Relaxed structures: amorphous Si22In20Se58

A learned potential made each cell by melting and quenching, and DFT then relaxed it at 0 K.

A cell of the glass, with its volume free (20 In, 58 Se and 22 Si atoms), relaxed in r2SCAN+rVV10:
100
Lattice="14.3122 0 0 0 14.3122 0 0 0 14.3122" pbc="T T T"
Se 2.938 4.315 0.025
Se 12.46 13.823 0.035
In 1.099 11.141 0.497
Si 7.669 12.243 0.924
Se 9.885 5.419 0.952
Se 6.564 7.249 0.975
Se 2.71 8.545 0.986
Se 5.947 10.682 0.959
Se 6.692 0.078 1.082
In 4.116 6.312 1.34
Si 4.449 13.852 1.43
Se 6.51 3.554 1.506
In 12.037 11.113 1.486
Se 9.992 1.629 1.708
Si 7.72 5.474 1.756
Si 12.002 0.632 1.99
Se 13.014 7.969 1.954
Se 13.593 2.296 2.078
Se 3.422 1.342 2.218
In 10.166 8.144 2.336
Se 9.136 11.843 2.535
Si 4.911 11.914 2.608
In 1.038 13.928 2.615
Si 5.954 4.222 3.652
In 7.253 8.894 3.73
Se 3.082 11.001 3.665
Se 12.013 13.423 3.708
Se 4.014 5.321 3.778
In 8.809 0.187 4.017
Se 7.861 5.51 4.044
Si 13.01 8.083 4.158
Si 13.864 2.624 4.346
Se 0.695 4.566 4.364
Se 6.301 12.168 4.435
Se 5.962 2.319 4.92
Se 12.008 10.034 4.905
Se 1.03 1.097 5.108
Se 11.765 6.333 5.064
Se 0.681 7.847 5.292
Se 11.846 2.458 5.428
Si 4.31 11.734 5.49
Si 13.888 5.904 5.816
Se 4.671 8.091 5.905
In 13.218 14.071 6.044
Se 0.649 11.883 6.254
Se 3.65 13.665 6.495
Se 8.522 9.658 6.584
In 8.873 12.551 6.603
Si 13.107 10.673 6.824
Si 5.691 3.011 7.095
Si 4.621 10.064 7.08
Se 6.673 5.138 7.293
Se 3.477 2.831 7.632
Se 11.7 12.303 7.576
In 12.539 3.272 7.849
Si 5.222 6.869 7.789
In 10.64 7.912 7.906
Se 13.963 5.41 8.011
Si 6.776 10.037 7.953
Se 7.056 1.544 8.193
Se 14.065 1.141 8.333
Se 13.629 9.187 8.438
Se 3.176 6.296 8.531
In 2.026 12.494 8.532
In 5.395 13.906 8.538
Se 3.133 10.094 8.802
Se 10.279 3.435 9.141
Se 7.204 11.996 9.118
Se 6.379 8.186 9.343
Si 3.645 4.246 9.463
In 8.893 6.146 9.827
Se 10.763 14.12 10.047
Si 12.996 0.307 10.17
Se 10.067 9.93 10.344
In 12.6 10.772 10.268
Se 3.476 13.846 10.292
Se 5.495 4.009 10.641
Se 14.3 12.807 10.681
Si 10.672 1.978 10.84
Se 1.849 3.832 10.86
In 4.611 10.989 11.402
Se 12.861 2.086 11.609
Se 11.239 6.635 11.962
Se 3.962 7.035 12.081
Se 1.858 10.237 12.115
Si 10.869 8.914 12.222
Se 7.632 5.68 12.259
Se 9.066 2.217 12.358
In 4.228 2.342 12.403
In 5.955 13.906 12.416
Si 2.342 5.47 12.469
Se 0.518 6.789 12.739
Se 12.762 9.957 12.805
Si 2.269 8.255 13.07
Se 8.63 12.318 13.166
Si 9.36 6.531 13.292
In 9.965 0.205 13.777
Se 9.226 8.811 13.831
Se 3.41 12.986 13.912
In 1.821 1.143 13.955

A cell of the glass, with its volume free (20 In, 58 Se and 22 Si atoms), relaxed in r2SCAN+rVV10:
100
Lattice="14.2191 0 0 0 14.2191 0 0 0 14.2191" pbc="T T T"
In 0.757 2.601 0.02
Se 12.178 3.834 0.037
Se 6.283 0.754 0.123
Si 3.957 0.94 0.196
Se 10.837 0.052 0.261
In 0.111 13.707 0.354
Se 7.25 4.39 0.486
In 4.453 10.946 0.688
In 5.624 6.392 0.759
Si 8.94 8.023 1.037
Si 13.496 8.052 1.089
Si 11.649 1.884 1.263
Si 6.068 2.663 1.382
Se 3.81 2.939 1.366
Se 2.931 13.587 1.417
Si 0.48 10.039 1.487
Se 10.222 9.872 1.635
Si 2.321 7.207 1.748
Se 0.272 6.198 2.034
Se 6.93 8.379 1.953
Se 10.18 6.369 2.08
Se 9.814 2.88 2.307
Se 13.449 11.7 2.266
Si 11.57 8.146 2.37
Se 13.4 1.44 2.567
Se 3.967 6.072 2.77
Se 2.245 9.3 2.776
Se 8.75 13.321 2.982
In 5.444 13.132 3.349
Si 8.74 1.324 3.529
Se 6.57 2.163 3.623
In 7.581 5.401 3.913
In 8.969 9.099 4.45
Se 12.065 8.533 4.609
In 12.202 3.103 4.899
Se 4.619 10.207 5.082
In 13.827 11.068 5.138
Se 2.311 12.873 5.32
Si 8.757 13.261 5.331
Se 9.652 1.159 5.616
In 2.976 7.407 5.587
Se 10.192 5.402 5.679
Se 1.468 2.189 5.82
Se 14.078 5.482 5.862
Si 12.131 6.606 5.986
Se 10.148 11.585 5.961
Se 12.963 13.965 5.964
Se 6.718 13.519 6.235
Se 4.16 4.287 6.321
Se 6.465 6.987 6.316
Si 2.977 10.935 6.489
Si 0.97 0.082 6.552
Se 1.444 9.439 6.968
In 6.246 11.039 7.034
In 9.105 7.114 7.443
Si 2.856 2.851 7.551
In 8.686 9.904 7.592
Si 5.328 5.692 7.743
Se 12.021 2.705 7.946
Se 7.609 2.665 8.032
Se 12.037 7.385 8.094
Si 12.965 13.201 8.125
Se 4.005 1.032 8.169
Se 12.942 10.94 8.426
Se 3.997 11.728 8.402
In 13.328 4.9 8.48
Se 0.792 13.986 8.803
Se 3.923 7.036 8.945
Si 6.769 4.447 9.104
In 9.874 3.386 9.164
Se 10.962 13.691 9.228
Se 1.573 3.671 9.269
Se 8.592 5.747 9.751
Se 9.997 9.859 10.023
Si 11.486 11.563 10.082
Se 6.415 9.954 10.384
Se 6.944 13.822 10.357
Se 1.342 8.957 10.467
In 3.699 10.031 10.467
In 4.932 1.264 10.609
In 3.309 5.18 10.673
Se 12.323 5.333 10.949
Se 5.637 3.865 11.068
Se 13.616 1.822 11.514
Si 6.286 12.019 11.557
Se 9.927 2.43 11.657
In 11.647 0.186 11.997
Si 12.021 3.372 11.983
Se 4.084 12.055 12.135
In 8.402 9.651 12.153
Se 12.207 11.826 12.164
Se 3 1.219 12.354
Si 1.034 8.762 12.698
Se 1.816 5.205 12.783
Se 4.622 7.685 12.913
Se 8.993 7.369 13.099
Se 13.083 8.039 13.068
Se 7.709 11.785 13.358
Si 2.513 7.213 13.617
Se 1.39 10.791 13.719

A cell of the glass, with its volume free (20 In, 58 Se and 22 Si atoms), relaxed in r2SCAN+rVV10:
100
Lattice="14.2914 0 0 0 14.2914 0 0 0 14.2914" pbc="T T T"
Se 1.786 0.748 0.02
Se 7.08 3.339 0.281
Se 3.065 4.954 0.33
Se 6.163 7.096 0.561
Si 1.04 12.926 0.646
Se 8.559 9.918 0.904
Se 12.193 11.156 0.884
Se 9.298 13.587 1.02
Si 13.071 13.279 1.07
In 14.128 3.579 1.186
Se 0.053 6.771 1.281
Si 9.997 11.47 1.62
Se 9.543 6.011 1.901
Si 2.098 6.198 2.038
Si 10.47 3.891 2.175
In 12.064 8.433 2.173
Se 2.379 12.411 2.38
Se 3.489 7.92 2.502
Si 6.968 3.407 2.579
Se 5.347 1.732 2.895
Se 12.827 14.214 3.107
Se 8.98 2.503 3.238
In 2.04 9.958 3.182
Se 12.315 3.636 3.411
Se 1.735 4.605 3.637
Se 6.225 5.213 3.658
Se 10.273 11.034 3.889
Se 6.82 12.798 3.971
Se 14.039 9.518 4.226
In 12.876 11.834 4.205
In 12.132 6.361 4.296
In 4.131 3.799 4.436
Si 5.768 0.334 4.754
Se 4.083 10.432 5.042
Se 3.544 0.03 5.209
Se 7.617 8.492 5.296
In 8.943 12.815 5.47
Se 9.494 5.315 5.667
Se 3.122 6.886 6.119
Se 6.803 1.192 6.596
Se 12.237 2.291 6.637
Si 9.194 7.372 6.568
Se 11.091 8.663 6.625
Si 3.56 9.037 6.717
Se 13.864 6.431 6.795
Se 13.003 12.473 6.787
In 10.964 14.271 6.779
In 4.177 2.409 6.875
In 4.26 12.415 7.018
Si 7.237 9.264 7.409
Se 1.352 3.283 7.527
In 1.332 12.699 7.516
In 10.574 4.097 7.726
Si 1.502 7.195 7.711
Se 8.355 11.26 7.75
Se 1.658 9.474 7.949
Si 12.363 7.515 8.206
Se 5.147 9.281 8.343
Se 4.662 4.436 8.642
Se 8.185 7.532 8.609
In 6.521 13.223 8.609
In 13.67 2.12 8.855
Se 4.056 0.712 9.083
Se 8.779 2.789 9.086
Si 2.505 4.249 9.24
Se 10.443 13.768 9.307
Se 11.411 5.873 9.434
Se 1.742 6.328 9.812
Se 13.149 8.876 9.771
Se 0.511 14.183 9.803
Si 10.232 1.509 10.262
In 12.714 11.857 10.383
Si 2.423 0.951 10.607
In 6.005 2.597 10.609
Se 3.816 11.183 10.731
Se 12.127 2.607 10.9
In 10.337 8.508 11.058
Se 1.968 3.134 11.202
In 6.904 13.439 11.498
Se 6.837 9.077 11.614
Se 5.384 5.341 11.915
Si 4.805 9.71 12.243
Se 10.346 11.679 12.164
Se 9.056 1.034 12.251
Se 8.823 5.754 12.352
Si 3.204 0.04 12.649
Se 3.131 8.171 12.625
Si 3.162 12.023 12.735
In 14.181 5.677 12.829
Se 5.299 0.762 12.995
In 7.756 11.201 12.989
Se 1.019 11.402 13.211
Si 10.376 13.652 13.27
Se 11.792 7.346 13.405
Se 12.483 0.226 13.499
Si 6.956 5.385 13.581
Si 4.342 6.523 13.588
Si 10.369 5.754 14.039
Se 4.752 11.074 14.124
Se 11.073 3.566 14.265

A cell of the glass, with its volume free (20 In, 58 Se and 22 Si atoms), relaxed in r2SCAN+rVV10:
100
Lattice="14.3284 0 0 0 14.3284 0 0 0 14.3284" pbc="T T T"
Se 10.304 5.517 0.007
Se 3.832 8.856 0.233
Se 2.174 1.89 0.315
Se 12.916 3.071 0.366
Si 13.726 13.523 0.585
In 8.344 0.008 0.667
Se 5.948 2.204 0.656
Si 3.099 6.938 1.282
Se 13.518 7.328 1.376
Se 7.074 11.314 1.371
Se 1.107 12.451 1.591
Si 8.769 9.826 1.703
Se 7.827 7.674 1.799
Se 11.772 13.388 1.817
Se 4.711 13.624 2.337
In 7.863 4.123 2.434
In 2.193 0.376 2.504
Si 1.095 6.783 2.499
In 12.724 10.409 2.524
Se 1.227 4.522 2.605
Se 4.7 6.131 2.61
Si 5.517 1.402 2.735
Se 10.398 2.443 2.926
In 13.193 3.046 2.924
In 10.626 7.073 3.335
Se 9.846 10.079 3.631
In 6.084 10.921 3.721
Se 3.39 10.751 3.774
In 9.05 14.106 3.814
Se 3.744 2.03 4.052
Se 0.249 1.211 4.204
Se 7.155 1.843 4.225
In 3.257 4.588 4.338
In 12.55 13.906 4.33
Se 1.228 7.809 4.533
Se 6.481 8.665 4.907
Se 12.402 4.387 5.043
Se 8.32 5.787 4.965
Si 10.671 2.865 5.131
Se 13.76 11.678 5.067
In 3.878 8.269 5.194
Se 12.116 8.447 5.843
Se 5.969 12.525 5.835
Si 3.837 11.616 5.857
Se 11.057 0.859 6.164
Se 4.628 5.823 6.319
Si 9.248 4.319 6.358
Se 2.352 13.281 6.447
Se 1.676 3.828 6.524
Si 12.454 10.538 6.544
In 14.084 6.411 6.691
In 9.14 8.321 6.695
Se 10.575 11.766 7.109
Se 3.507 9.891 7.3
Se 5.149 1.382 7.612
Si 2.87 5.325 7.728
In 6.504 10.163 7.687
In 13.286 3.553 7.823
Se 7.822 3.387 7.92
Se 10.511 5.588 7.909
Si 3.609 14.091 8.146
Se 1.881 7.221 8.393
Se 13.475 10.525 8.643
Si 11.733 11.935 9.073
Si 8.729 4.998 9.243
Se 8.752 14.21 9.167
Se 7.166 6.707 9.315
Se 2.221 1.057 9.439
Se 12.673 13.99 9.437
Si 4.17 2.337 9.478
Se 4.565 12.488 9.474
In 13.504 7.386 9.626
Se 3.715 4.527 9.715
In 6.407 14.186 10.267
Se 4.278 7.917 10.826
Se 10.486 11.347 10.876
Se 9.471 4.052 11.162
Si 9.359 13.362 11.167
Se 5.502 2.073 11.286
Se 10.606 7.795 11.256
Si 6.451 7.402 11.414
Se 12.977 5.001 11.717
In 2.225 13.158 11.659
Si 12.648 14.109 11.723
Se 14.211 1.422 11.892
Se 7.256 9.483 11.921
Se 0.943 8.609 12.026
Si 10.832 5.661 12.105
Se 7.506 12.981 12.435
Se 10.606 0.49 12.468
Si 2.98 7.849 12.694
Si 9.143 8.626 12.841
Se 13.355 12.304 12.957
Se 6.632 5.84 13.076
In 0.006 6.516 13.392
Se 2.631 5.697 13.612
In 4.421 0.086 13.754
Si 8.432 6.839 14.108
Si 0.005 1.398 14.186
Se 10.227 10.06 14.243

A cell of the glass, with its volume free (20 In, 58 Se and 22 Si atoms), relaxed in r2SCAN+rVV10:
100
Lattice="14.3228 0 0 0 14.3228 0 0 0 14.3228" pbc="T T T"
Si 1.583 8.329 0.041
Se 9.131 8.218 0.204
Se 9.979 11.937 0.274
Se 10.251 4.055 0.501
Si 10.313 14.176 0.746
Se 6.799 2.652 1.069
Se 5.729 6.094 1.11
Se 12.812 6.48 1.124
Se 12.482 0.33 1.172
Si 7.524 9.474 1.259
Se 6.501 13.13 1.387
In 11.446 8.656 1.456
Se 13.081 10.814 1.612
Si 8.257 11.664 1.726
Si 7.384 0.785 2.227
In 8.596 5.769 2.217
Se 2.155 8.005 2.197
Se 3.264 1.503 2.416
In 2.435 4.424 2.515
Se 9.577 0.626 2.759
Se 2.627 12.2 2.774
In 1.038 10.196 3.051
Se 6.967 8.655 3.328
Se 8.96 11.726 3.909
Se 10.822 8.361 3.958
Se 0.165 4.551 4.078
Si 4.511 1.925 4.25
In 1.966 14.181 4.274
Se 6.672 1.068 4.37
Si 8.896 9.459 4.35
Se 13.809 0.935 4.509
Se 4.626 4.204 4.489
In 5.371 12.344 4.48
In 8.22 4.076 5.202
Se 14.158 9.635 5.304
Se 11.154 5.232 5.441
Si 14.111 3.033 5.643
Se 3.748 0.731 5.989
Se 10.618 1.664 6.27
Se 1.986 6.83 6.336
Se 11.514 11.627 6.276
Se 5.678 7.265 6.379
Se 3.49 10.154 6.449
In 13.334 13.557 6.472
In 3.109 4.506 6.616
Se 8.666 9.269 6.579
Si 12.006 3.509 6.683
Si 1.244 10.53 6.814
Se 1.445 12.8 6.832
In 9.959 7.03 7.051
Si 3.695 8.018 7.219
Se 7.912 12.906 7.317
Se 1.245 2.794 7.372
Si 10.101 12.579 7.883
Si 10.714 0.461 8.226
Se 8.344 5.217 8.164
Si 6.23 6.054 8.252
Se 4.942 4.171 8.457
In 12.263 10.135 8.473
Se 12.876 0.059 8.942
Se 12.111 4.069 8.909
Se 11.621 7.674 8.949
Se 0.525 9.954 8.906
In 0.066 6.55 8.99
Se 5.643 0.805 9.221
Si 7.622 14.034 9.319
Se 3.712 8.217 9.54
Se 9.284 1.256 9.772
Se 7.482 9.239 9.809
Se 10.442 11.457 9.803
In 13.853 2.36 9.891
Si 5.948 7.669 9.919
In 2.851 5.313 10.561
Se 3.376 12.43 10.58
Se 1.935 2.432 10.849
Se 7.246 12.572 11.031
Si 5.241 13.652 10.977
In 9.206 7.526 11.219
In 5.195 3.164 11.573
Se 7.992 3.627 11.931
Se 6.221 6.492 11.9
In 2.457 0.109 11.962
Se 14.161 5.753 12.044
In 10.793 4.822 12.053
Se 12.68 1.885 12.303
Se 12.904 12.45 12.353
Se 12.612 9.041 12.671
Se 4.915 0.531 12.882
Se 3.107 7.229 13.027
Se 9.179 0.67 13.322
Si 13.457 0.062 13.458
Si 13.871 7.313 13.637
Se 1.657 10.512 13.592
In 0.619 3.382 13.684
Si 13.723 10.769 13.698
Si 5.279 7.489 13.773
Si 8.628 2.821 13.909
In 3.837 4.256 14.201
Se 5.744 9.699 14.152
Se 1.244 14.289 14.217

A cell of the glass, with its volume free (20 In, 58 Se and 22 Si atoms), relaxed in r2SCAN+rVV10:
100
Lattice="14.2222 0 0 0 14.2222 0 0 0 14.2222" pbc="T T T"
Se 11.445 6.212 0.093
In 9.389 0.11 0.158
Se 14.135 14.219 0.195
Si 0.933 4.11 0.413
Se 3.503 13.618 0.39
In 9.506 10.75 0.55
In 5.421 9.123 0.68
In 5.73 0.954 0.831
In 13.625 7.867 0.917
Se 13.13 3.239 0.994
Se 2.636 2.707 1.101
Se 4.457 6.629 1.137
Si 1.786 0.575 1.324
Se 7.914 8.743 1.579
Se 1.143 9.914 1.666
In 3.988 11.271 1.76
Se 6.62 12.51 1.836
Se 11.655 9.193 1.878
Se 1 5.854 1.999
Se 7.405 4.793 2.409
Si 13.442 13.781 2.351
In 12.841 11.302 2.747
Si 9.885 13.905 2.684
Si 13.503 4.486 2.874
Si 5.572 5.994 3.038
Se 11.77 0.891 3.239
Se 10.084 11.745 3.215
In 6.237 2.389 3.273
Se 1.184 0.039 3.451
Se 11.669 5.521 3.747
Se 3.98 4.533 3.939
Si 1.487 9.622 3.926
In 7.78 9.555 4.034
Si 6.612 13.215 3.968
Se 8.356 0.569 4.19
Se 3.298 11.006 4.3
Se 4.809 0.26 4.454
Se 14.207 3.327 4.71
Se 6.035 7.511 4.678
Se 1.641 7.566 4.704
Se 10.04 8.715 4.985
Se 13.934 10.585 5.135
In 8.699 5.84 5.183
Si 12.253 4.167 5.541
Se 6.743 11.505 5.463
Se 6.875 3.329 5.838
Se 10.5 2.8 6.126
Si 4.8 4.146 6.056
In 3.723 8.701 6.264
Se 3.256 2.585 6.725
In 1.147 12.021 6.914
Si 10.115 9.811 6.957
Se 10.531 12.021 6.955
In 5.913 0.689 7.211
Se 13.925 14.169 7.184
Se 4.93 5.918 7.489
Se 3.634 12.805 7.471
Se 12.625 5.071 7.585
Se 11.967 8.802 7.909
Si 10.609 4.065 8.076
Se 8.892 5.56 8.295
Se 8.28 9.339 8.254
In 8.002 12.295 8.396
Se 1.688 6.581 8.898
Se 0.895 10.258 8.924
Si 3.017 3.029 8.99
Si 0.741 0.496 9.107
Si 3.552 5.371 9.249
Se 10.613 0.366 9.324
In 10.138 7.626 9.33
Se 4.727 9.61 9.266
Se 0.784 2.78 9.381
Si 2.943 13.847 9.362
In 11.781 11.25 9.517
Si 10.314 2.559 9.937
Se 4.226 1.408 10.103
Si 2.773 10.456 10.169
Se 8.044 2.893 10.437
Se 12.214 5.954 10.649
Se 4.87 6.056 11.032
Se 14.019 13.736 10.96
Si 11.947 0.414 11.193
In 0.541 6.527 11.231
Si 4.703 8.364 11.181
Se 3.142 12.471 11.187
Se 11.899 2.667 11.594
In 9.149 11.553 11.628
Se 9.891 8.484 11.815
Se 2.687 9.053 12.025
In 9.325 5.259 12.313
Si 11.747 7.316 12.418
Se 13.665 8.611 12.546
Se 6.454 8.861 12.487
Si 7.535 2.142 12.574
Se 1.693 4.619 12.601
Se 7.197 14.093 12.818
Se 11.277 13.228 12.87
Se 5.503 2.992 13.06
In 6.734 5.514 13.902
Se 9.113 2.746 14.096
